Relaxed surfaces of Zr2Se (P63/mmc)

Miller indices refer to the conventional cell with roughly a = 3.5 Å, c = 12.4 Å. A slab's termination, or an adsorbate's site, needn't be the most stable one. Unless it was free, the lattice is the bulk crystal's, which may come from another functional.

A (0001) slab (4 Se and 8 Zr atoms), relaxed in r2SCAN+rVV10:
12
Lattice="3.4969 0 0 0 6.0568 0 0 0 27.3109" pbc="T T F"
Se 0 0.106 7.66
Zr 1.748 5.031 9.341
Zr 0 2.025 9.437
Zr 1.748 0.963 11.762
Zr 0 4.021 11.759
Se 1.748 2.996 13.644
Se 0 6.024 13.666
Zr 0 3.992 15.549
Zr 1.748 0.993 15.552
Zr 1.748 5.053 17.874
Zr 0 2.003 17.97
Se 1.748 3.135 19.65

A (0001) slab (2 Se and 4 Zr atoms), relaxed in r2SCAN+rVV10 with the first 2 atoms held:
6
Lattice="3.4969 0 0 -1.7485 3.0284 0 0 0 25.4188" pbc="T T F"
Zr 1.748 1.009 11.763
Se 0 0 13.655
Se 0 0 7.602
Zr 0 2.019 9.279
Zr 1.748 1.009 15.547
Zr 0 2.019 17.875

A (10-10) slab (10 Se and 20 Zr atoms), relaxed in r2SCAN+rVV10:
30
Lattice="3.4969 0 0 0 12.3109 0 0 0 30.1421" pbc="T T F"
Se 0 3.078 7.366
Zr 1.748 1.337 8.626
Zr 1.748 4.818 8.626
Zr 0 7.163 9.623
Zr 0 11.303 9.623
Se 1.748 9.233 10.225
Se 1.748 3.078 10.662
Zr 0 1.232 11.698
Zr 0 4.923 11.698
Zr 1.748 7.352 12.489
Zr 1.748 11.115 12.489
Se 0 9.233 13.44
Se 0 3.078 13.704
Zr 1.748 1.194 14.667
Zr 1.748 4.961 14.667
Zr 0 7.35 15.475
Zr 0 11.116 15.475
Se 1.748 9.233 16.439
Se 1.748 3.078 16.702
Zr 0 1.196 17.653
Zr 0 4.959 17.653
Zr 1.748 7.388 18.444
Zr 1.748 11.078 18.444
Se 0 9.233 19.48
Se 0 3.078 19.917
Zr 1.748 1.007 20.519
Zr 1.748 5.148 20.519
Zr 0 7.493 21.516
Zr 0 10.974 21.516
Se 1.748 9.233 22.776

A (10-13) slab (10 Se and 20 Zr atoms), relaxed in r2SCAN+rVV10 with the first 12 atoms held:
30
Lattice="3.4969 0 0 1.7485 15.3003 0 0 0 26.8723" pbc="T T F"
Se 1.748 2.034 12.062
Zr 3.497 4.156 12.373
Zr 3.497 14.613 12.563
Zr 3.497 11.507 12.78
Zr 1.748 6.664 12.969
Se 3.497 8.785 13.281
Se 3.497 0.236 14.499
Zr 1.748 2.358 14.81
Zr 1.748 12.815 15
Zr 1.748 9.708 15.216
Zr 3.497 4.865 15.406
Se 1.748 6.987 15.717
Zr 3.497 7.614 7.712
Zr 1.748 2.915 7.81
Zr 3.497 15.18 8.053
Zr 1.748 10.12 8.188
Se 3.497 12.402 8.154
Se 3.497 3.838 9.632
Zr 1.748 5.944 9.876
Zr 3.497 1.139 10.183
Zr 1.748 13.274 10.222
Zr 3.497 8.445 10.611
Se 1.748 10.589 10.838
Se 3.497 13.793 17.108
Zr 3.497 0.635 17.164
Zr 3.497 11.178 17.231
Zr 3.497 7.685 17.599
Zr 1.748 3.125 17.747
Se 3.497 5.109 18.298
Se 1.748 9.525 18.484

A (10-12) slab (10 Se and 20 Zr atoms), relaxed in r2SCAN+rVV10:
30
Lattice="3.4969 0 0 0 13.7202 0 0 0 27.822" pbc="T T F"
Zr 1.748 3.978 7.874
Se 1.748 1.302 8.176
Se 0 8.351 8.307
Zr 1.748 10.376 8.572
Zr 0 12.937 8.728
Zr 0 5.821 9.44
Zr 0 2.535 10.067
Zr 0 9.114 11.075
Se 1.748 6.992 11.188
Se 0 0.05 11.263
Zr 1.748 11.657 11.421
Zr 1.748 4.33 12.003
Zr 1.748 1.332 12.952
Se 0 5.564 13.779
Zr 1.748 7.757 13.809
Zr 0 10.325 14.013
Se 1.748 12.518 14.043
Zr 0 3.03 14.87
Zr 0 0.032 15.819
Zr 0 6.425 16.401
Se 1.748 4.312 16.559
Se 0 11.09 16.634
Zr 1.748 8.968 16.747
Zr 1.748 1.826 17.755
Zr 1.748 12.261 18.382
Zr 1.748 5.145 19.094
Zr 0 7.706 19.25
Se 1.748 9.731 19.515
Se 0 3.06 19.646
Zr 0 0.383 19.948
